Relaxed surfaces of NbSnCo (F-43m)

Miller indices refer to the conventional cell with roughly a = 5.9 Å. A slab's termination, or an adsorbate's site, needn't be the most stable one. Unless it was free, the lattice is the bulk crystal's, which may come from another functional.

A (111) slab (5 Co, 5 Nb and 5 Sn atoms), relaxed in r2SCAN with the first 7 atoms held:
15
Lattice="4.1931 0 0 -2.0965 3.6313 0 0 0 30.1863" pbc="T T F"
Co 0 0 11.67
Nb 0 2.421 12.525
Sn 0 0 14.237
Co 0 2.421 15.093
Nb 2.097 1.21 15.949
Sn 0 2.421 17.661
Co 2.097 1.21 18.517
Sn 0 2.421 7.481
Co 2.097 1.21 8.27
Nb 0 0 9.055
Sn 2.097 1.21 10.807
Nb 0 0 19.355
Sn 2.097 1.21 21.09
Co 0 0 21.981
Nb 0 2.421 22.696

A (100) slab (10 Co, 10 Nb and 10 Sn atoms), relaxed in r2SCAN:
30
Lattice="5.9299 0 0 0 5.9299 0 0 0 29.6048" pbc="T T F"
Co 1.482 4.447 7.69
Sn 3.11 0.145 8.719
Sn 5.784 2.82 8.719
Nb 2.852 3.078 8.986
Nb 0.113 5.817 8.986
Co 1.482 1.482 10.371
Co 4.447 4.447 10.371
Nb 0.007 2.972 11.804
Nb 2.958 5.922 11.804
Sn 5.923 0.007 11.868
Sn 2.972 2.958 11.868
Co 4.447 1.482 13.31
Co 1.482 4.447 13.32
Nb 0.004 0 14.802
Sn 2.969 0 14.802
Nb 2.961 2.965 14.802
Sn 5.926 2.965 14.802
Co 1.482 1.482 16.285
Co 4.447 4.447 16.295
Sn 2.972 2.972 17.737
Sn 5.923 5.923 17.737
Nb 2.958 0.008 17.8
Nb 0.007 2.957 17.8
Co 4.447 1.482 19.234
Co 1.482 4.447 19.234
Nb 0.113 0.113 20.619
Nb 2.852 2.852 20.619
Sn 5.784 3.11 20.886
Sn 3.11 5.784 20.886
Co 1.482 1.482 21.915

A (110) slab (7 Co, 7 Nb and 7 Sn atoms), relaxed in r2SCAN:
21
Lattice="4.1931 0 0 0 5.9299 0 0 0 27.3592" pbc="T T F"
Sn 0 3.05 7.189
Nb 0 0.033 7.533
Co 2.097 1.458 7.554
Nb 2.097 2.909 9.408
Co 0 4.473 9.438
Sn 2.097 5.878 9.557
Nb 0 0.011 11.607
Co 2.097 1.47 11.601
Sn 0 2.975 11.551
Nb 2.097 2.95 13.68
Co 0 4.441 13.68
Sn 2.097 5.912 13.68
Nb 0 0.011 15.752
Co 2.097 1.47 15.758
Sn 0 2.975 15.808
Sn 2.097 5.878 17.802
Co 0 4.473 17.921
Nb 2.097 2.909 17.951
Nb 0 0.033 19.826
Co 2.097 1.458 19.806
Sn 0 3.05 20.17

A (331) slab (10 Co, 10 Nb and 10 Sn atoms), relaxed in r2SCAN with the first 12 atoms held:
30
Lattice="4.1931 0 0 2.0965 9.1386 0 0 0 27.7039" pbc="T T F"
Sn 4.193 3.848 11.471
Co 2.097 2.405 11.811
Nb 4.193 0.962 12.151
Sn 2.097 7.215 12.832
Co 4.193 5.772 13.172
Nb 2.097 4.329 13.512
Sn 2.097 1.443 14.192
Co 0 0 14.532
Nb 4.193 7.696 14.872
Sn 4.193 4.81 15.552
Co 2.097 3.367 15.893
Nb 4.193 1.924 16.233
Sn 4.194 2.757 7.47
Co 2.098 1.387 7.872
Nb 2.096 9.076 8.211
Sn 2.097 6.221 8.603
Co 4.193 4.783 9.102
Nb 2.097 3.371 9.37
Sn 2.096 0.473 10.172
Co 2.096 8.177 10.42
Nb 4.193 6.703 10.742
Sn 2.097 8.168 16.921
Co 4.193 6.757 17.301
Nb 2.096 5.268 17.636
Sn 2.097 2.313 18.224
Co 4.193 0.941 18.642
Nb 4.194 8.614 18.918
Co 2.096 4.217 19.814
Sn 4.192 5.821 19.794
Nb 4.193 2.92 20.129

A (210) slab (20 Co, 20 Nb and 20 Sn atoms), relaxed in r2SCAN:
60
Lattice="5.9299 0 0 0 13.2597 0 0 0 28.0397" pbc="T T F"
Co 4.316 1.947 7.581
Sn 5.801 6.568 7.912
Sn 2.744 13.158 7.867
Nb 5.78 0.107 8.275
Nb 2.901 6.717 8.272
Co 1.608 4.753 8.823
Co 4.475 11.349 8.841
Sn 2.945 9.361 9.231
Sn 0.07 2.782 9.301
Nb 3.016 2.589 9.401
Nb 0.002 9.215 9.408
Co 1.429 0.669 10.043
Co 4.425 7.319 10.052
Nb 3.02 11.954 10.648
Nb 0.085 5.324 10.677
Sn 3.062 5.277 10.771
Sn 0.059 11.896 10.757
Co 1.493 9.905 11.335
Co 4.494 3.289 11.373
Sn 2.964 1.317 12.03
Nb 5.929 1.337 12.023
Sn 0.006 7.951 12.037
Nb 2.968 7.973 12.019
Co 1.516 5.981 12.688
Co 4.467 12.603 12.703
Sn 2.976 10.614 13.334
Sn 0.033 3.985 13.353
Nb 2.993 3.965 13.369
Nb 0.013 10.604 13.37
Co 1.499 1.985 14.024
Co 4.464 8.623 14.016
Nb 2.978 0.004 14.669
Nb 0.028 6.642 14.671
Sn 2.998 6.622 14.686
Sn 0.011 13.254 14.705
Co 1.502 11.264 15.336
Co 4.481 4.627 15.351
Nb 0.003 2.634 16.02
Sn 2.971 2.657 16.002
Nb 2.964 9.271 16.017
Sn 5.929 9.29 16.009
Co 4.458 0.703 16.705
Co 1.529 7.318 16.667
Sn 0.097 5.331 17.268
Sn 3.023 11.971 17.282
Nb 3.05 5.284 17.363
Nb 0.055 11.914 17.392
Co 1.46 3.288 17.987
Co 4.394 9.939 17.997
Nb 2.967 1.393 18.632
Nb 0.051 8.019 18.638
Sn 3.035 7.826 18.738
Sn 5.91 1.247 18.808
Co 4.573 5.854 19.217
Co 1.51 12.518 19.199
Nb 5.866 3.891 19.767
Nb 2.815 10.501 19.765
Sn 2.836 4.04 20.128
Sn 5.709 10.709 20.173
Co 1.351 8.661 20.459
